Relaxed structures: Fm-3m SrF2(111) on F-43m CdS(111)A

4 cells of SrF2(111) on 4 of CdS(111)A, with [1-10] along [10-1]; the film is strained by +1.5% and +1.5% in the plane and −1.3% along its normal. The learned potential PET-MAD placed the film on the substrate, for up to three pairs of terminations. DFT then relaxed up to 6 Å on each side of the interface, with the rest of the substrate held and the rest of the film rigid, and the same atoms of each slab alone.

The interface (28 Cd, 48 F, 28 S and 24 Sr atoms), relaxed in r2SCAN+rVV10:
128
Lattice="8.2902 0 0 -4.1451 7.1795 0 0 0 56" pbc="T T F"
Cd 2.061 1.176 7.108
S 2.071 5.981 7.925
S 0.082 2.338 8.095
S 4.052 2.338 8.074
S -2.072 6.07 8.103
Cd 6.21 3.574 8.725
Cd 2.069 3.78 9.03
Cd 0.167 7.077 9.037
Cd 3.975 7.074 9.042
S 6.218 3.588 11.337
S 2.072 3.595 11.539
S 0.005 7.177 11.543
S 4.141 7.179 11.547
Cd 2.072 1.197 12.322
Cd 6.218 1.197 12.322
Cd 0 4.786 12.322
Cd 4.145 4.786 12.322
S 2.072 1.197 14.86
S 6.218 1.197 14.86
S 0 4.786 14.86
S 4.145 4.786 14.86
Cd 0 2.393 15.706
Cd 4.145 2.393 15.706
Cd -2.073 5.983 15.706
Cd 2.072 5.983 15.706
S 0 2.393 18.244
S 4.145 2.393 18.244
S -2.073 5.983 18.244
S 2.072 5.983 18.244
Cd 0 0 19.091
Cd 4.145 0 19.091
Cd -2.073 3.59 19.091
Cd 2.072 3.59 19.091
S 0 0 21.629
S 4.145 0 21.629
S -2.073 3.59 21.629
S 2.072 3.59 21.629
Cd 2.072 1.197 22.475
Cd 6.218 1.197 22.475
Cd 0 4.786 22.475
Cd 4.145 4.786 22.475
S 2.075 1.207 24.999
S 6.225 1.205 24.998
S 0.002 4.794 25.041
S 4.149 4.802 24.998
Cd 4.152 2.405 25.778
Cd 0.006 2.372 25.882
Cd -2.089 6.007 25.879
Cd 2.099 6.005 25.877
S 0.012 2.195 28.416
S 4.158 2.418 28.352
S -2.264 6.125 28.413
S 2.276 6.117 28.409
Cd -1.931 3.694 28.595
Cd 1.957 3.687 28.594
Cd 0.009 7.053 28.594
F 4.158 0.027 30.922
F -2.055 3.625 30.923
F 2.082 3.624 30.923
F 0.013 0.033 31.235
Sr 0.013 2.384 31.685
Sr 4.158 2.425 31.7
Sr -2.095 6.036 31.685
Sr 2.122 6.036 31.683
F 2.138 1.259 32.501
F 6.179 1.26 32.501
F 0.014 4.819 32.471
F 4.158 4.759 32.501
F 0.014 2.423 34.148
F -2.063 6.019 34.148
F 2.09 6.019 34.147
F 4.159 2.427 34.174
Sr 0.013 4.821 34.943
Sr 2.087 1.232 34.961
Sr 6.23 1.231 34.961
Sr 4.159 4.819 34.961
F 0.014 0.034 35.763
F 4.159 0.034 35.763
F -2.059 3.624 35.763
F 2.086 3.624 35.763
F 2.086 1.231 37.441
F 6.231 1.231 37.441
F 0.014 4.821 37.441
F 4.159 4.821 37.441
Sr 0.014 0.035 38.247
Sr 4.159 0.035 38.247
Sr -2.059 3.624 38.247
Sr 2.086 3.624 38.247
F 0.014 2.428 39.053
F 4.159 2.428 39.053
F -2.059 6.017 39.053
F 2.086 6.017 39.053
F 0.014 0.035 40.731
F 4.159 0.035 40.731
F -2.059 3.624 40.731
F 2.086 3.624 40.731
Sr 0.014 2.428 41.537
Sr 4.159 2.428 41.537
Sr -2.059 6.017 41.537
Sr 2.086 6.017 41.537
F 2.086 1.231 42.344
F 6.231 1.231 42.344
F 0.014 4.821 42.344
F 4.159 4.821 42.344
F 0.014 2.428 44.021
F 4.159 2.428 44.021
F -2.059 6.017 44.021
F 2.086 6.017 44.021
Sr 2.082 1.231 44.831
Sr 6.227 1.231 44.831
Sr 0.01 4.821 44.831
Sr 4.155 4.821 44.831
F 0.015 0.036 45.644
F 4.16 0.036 45.644
F -2.058 3.626 45.644
F 2.087 3.626 45.644
F 2.089 1.231 47.294
F 6.234 1.231 47.294
F 0.016 4.82 47.294
F 4.161 4.82 47.294
Sr 0.014 0.033 48.103
Sr 4.159 0.033 48.103
Sr -2.059 3.623 48.103
Sr 2.086 3.623 48.103
F 0.017 2.429 48.883
F 4.162 2.429 48.883
F -2.056 6.019 48.883
F 2.089 6.019 48.883

The strained slab of Fm-3m SrF2(111) alone (48 F and 24 Sr atoms), relaxed in r2SCAN+rVV10:
72
Lattice="8.2902 0 0 -4.1451 7.1795 0 0 0 32" pbc="T T F"
F 0.017 0.035 7.006
F 4.162 0.035 7.006
F -2.055 3.625 7.006
F 2.09 3.625 7.006
Sr 0.016 2.43 7.786
Sr 4.161 2.43 7.786
Sr -2.057 6.019 7.786
Sr 2.088 6.019 7.786
F 2.089 1.234 8.599
F 6.234 1.234 8.599
F 0.016 4.823 8.599
F 4.161 4.823 8.599
F 0.015 2.431 10.247
F 4.16 2.431 10.247
F -2.057 6.02 10.247
F 2.088 6.02 10.247
Sr 2.087 1.235 11.064
Sr 6.232 1.235 11.064
Sr 0.014 4.824 11.064
Sr 4.159 4.824 11.064
F 0.015 0.039 11.874
F 4.16 0.039 11.874
F -2.058 3.628 11.874
F 2.087 3.628 11.874
F 2.087 1.235 13.552
F 6.232 1.235 13.552
F 0.015 4.825 13.552
F 4.16 4.825 13.552
Sr 0.015 0.039 14.358
Sr 4.16 0.039 14.358
Sr -2.058 3.629 14.358
Sr 2.087 3.629 14.358
F 0.015 2.432 15.164
F 4.16 2.432 15.164
F -2.058 6.022 15.164
F 2.087 6.022 15.164
F 0.015 0.039 16.842
F 4.16 0.039 16.842
F -2.058 3.628 16.842
F 2.087 3.628 16.842
Sr 0.015 2.432 17.648
Sr 4.16 2.432 17.648
Sr -2.058 6.022 17.648
Sr 2.087 6.022 17.648
F 2.087 1.235 18.455
F 6.232 1.235 18.455
F 0.015 4.825 18.455
F 4.16 4.825 18.455
F 0.015 2.432 20.132
F 4.16 2.432 20.132
F -2.058 6.022 20.132
F 2.087 6.022 20.132
Sr 2.083 1.236 20.942
Sr 6.228 1.236 20.942
Sr 0.011 4.825 20.942
Sr 4.156 4.825 20.942
F 0.016 0.04 21.755
F 4.161 0.04 21.755
F -2.057 3.63 21.755
F 2.088 3.63 21.755
F 2.09 1.235 23.405
F 6.235 1.235 23.405
F 0.017 4.825 23.405
F 4.162 4.825 23.405
Sr 0.015 0.037 24.214
Sr 4.16 0.037 24.214
Sr -2.058 3.627 24.214
Sr 2.087 3.627 24.214
F 0.018 2.434 24.994
F 4.163 2.434 24.994
F -2.055 6.024 24.994
F 2.09 6.024 24.994

The interface (28 Cd, 48 F, 28 S and 24 Sr atoms), relaxed in r2SCAN+rVV10:
128
Lattice="8.2902 0 0 -4.1451 7.1795 0 0 0 56" pbc="T T F"
S 4.142 2.344 7.074
S -2.031 6.013 7.077
S 2.023 6.007 7.074
Cd 4.143 0.003 8.028
Cd 2.458 3.814 8.069
Cd 5.827 3.816 8.064
Cd 4.139 6.735 8.066
S -0.002 0.014 10.557
S 4.142 0 10.593
S -2.066 3.585 10.557
S 2.059 3.585 10.56
Cd 2.086 1.189 11.399
Cd 6.199 1.188 11.398
Cd -0.005 4.804 11.399
Cd 4.142 4.788 11.417
S 2.072 1.197 13.94
S 6.218 1.197 13.94
S 0 4.786 13.94
S 4.145 4.786 13.94
Cd 0 2.393 14.786
Cd 4.145 2.393 14.786
Cd -2.073 5.983 14.786
Cd 2.072 5.983 14.786
S 0 2.393 17.325
S 4.145 2.393 17.325
S -2.073 5.983 17.325
S 2.072 5.983 17.325
Cd 0 0 18.171
Cd 4.145 0 18.171
Cd -2.073 3.59 18.171
Cd 2.072 3.59 18.171
S 0 0 20.709
S 4.145 0 20.709
S -2.073 3.59 20.709
S 2.072 3.59 20.709
Cd 2.072 1.197 21.555
Cd 6.218 1.197 21.555
Cd 0 4.786 21.555
Cd 4.145 4.786 21.555
S 2.072 1.197 24.094
S 6.218 1.197 24.094
S 0 4.786 24.094
S 4.145 4.786 24.094
Cd 4.147 2.379 24.862
Cd -2.059 5.989 24.863
Cd 2.062 5.989 24.86
Cd 0.002 2.392 25.123
S 4.138 2.312 27.366
S -2.015 6.015 27.367
S 2.006 6.012 27.364
S -0.007 2.388 27.806
Cd -0.002 7.17 28.144
Cd 2.207 3.662 28.381
Cd 6.074 3.662 28.381
Cd 4.141 7.013 28.382
S 4.143 4.776 29.696
F -0.004 7.169 30.503
F -0.007 0.224 30.908
F -1.878 3.463 30.917
F 1.865 3.463 30.907
Sr 4.14 2.444 31.664
Sr -2.131 5.941 31.664
Sr 2.12 5.942 31.664
Sr -0.005 2.383 31.821
F 2.164 1.129 32.51
F 6.114 1.128 32.511
F -0.004 4.889 32.511
F 4.138 4.776 32.66
F -0.005 2.382 34.229
F 4.139 2.384 34.175
F -2.08 5.97 34.175
F 2.069 5.97 34.175
Sr 2.085 1.175 34.993
Sr 6.194 1.175 34.993
Sr -0.006 4.796 34.993
Sr 4.139 4.775 35.038
F 2.067 3.578 35.811
F 6.212 3.578 35.811
F -0.006 7.168 35.811
F 4.139 7.168 35.811
F 2.067 1.185 37.488
F 6.212 1.185 37.488
F -0.006 4.775 37.488
F 4.139 4.775 37.488
Sr 2.067 3.578 38.294
Sr 6.212 3.578 38.294
Sr -0.006 7.168 38.294
Sr 4.139 7.168 38.294
F -0.006 2.382 39.101
F 4.139 2.382 39.101
F -2.078 5.971 39.101
F 2.067 5.971 39.101
F 2.067 3.578 40.779
F 6.212 3.578 40.779
F -0.006 7.168 40.779
F 4.139 7.168 40.779
Sr -0.006 2.382 41.585
Sr 4.139 2.382 41.585
Sr -2.078 5.971 41.585
Sr 2.067 5.971 41.585
F 2.067 1.185 42.391
F 6.212 1.185 42.391
F -0.006 4.775 42.391
F 4.139 4.775 42.391
F -0.006 2.382 44.069
F 4.139 2.382 44.069
F -2.078 5.971 44.069
F 2.067 5.971 44.069
Sr 2.063 1.185 44.878
Sr 6.208 1.185 44.878
Sr -0.01 4.775 44.878
Sr 4.135 4.775 44.878
F 2.068 3.58 45.691
F 6.213 3.58 45.691
F -0.005 7.169 45.691
F 4.14 7.169 45.691
F 2.069 1.185 47.341
F 6.214 1.185 47.341
F -0.003 4.774 47.341
F 4.142 4.774 47.341
Sr 2.067 3.577 48.151
Sr 6.212 3.577 48.151
Sr -0.006 7.166 48.151
Sr 4.139 7.166 48.151
F -0.003 2.384 48.931
F 4.142 2.384 48.931
F -2.075 5.973 48.931
F 2.07 5.973 48.931
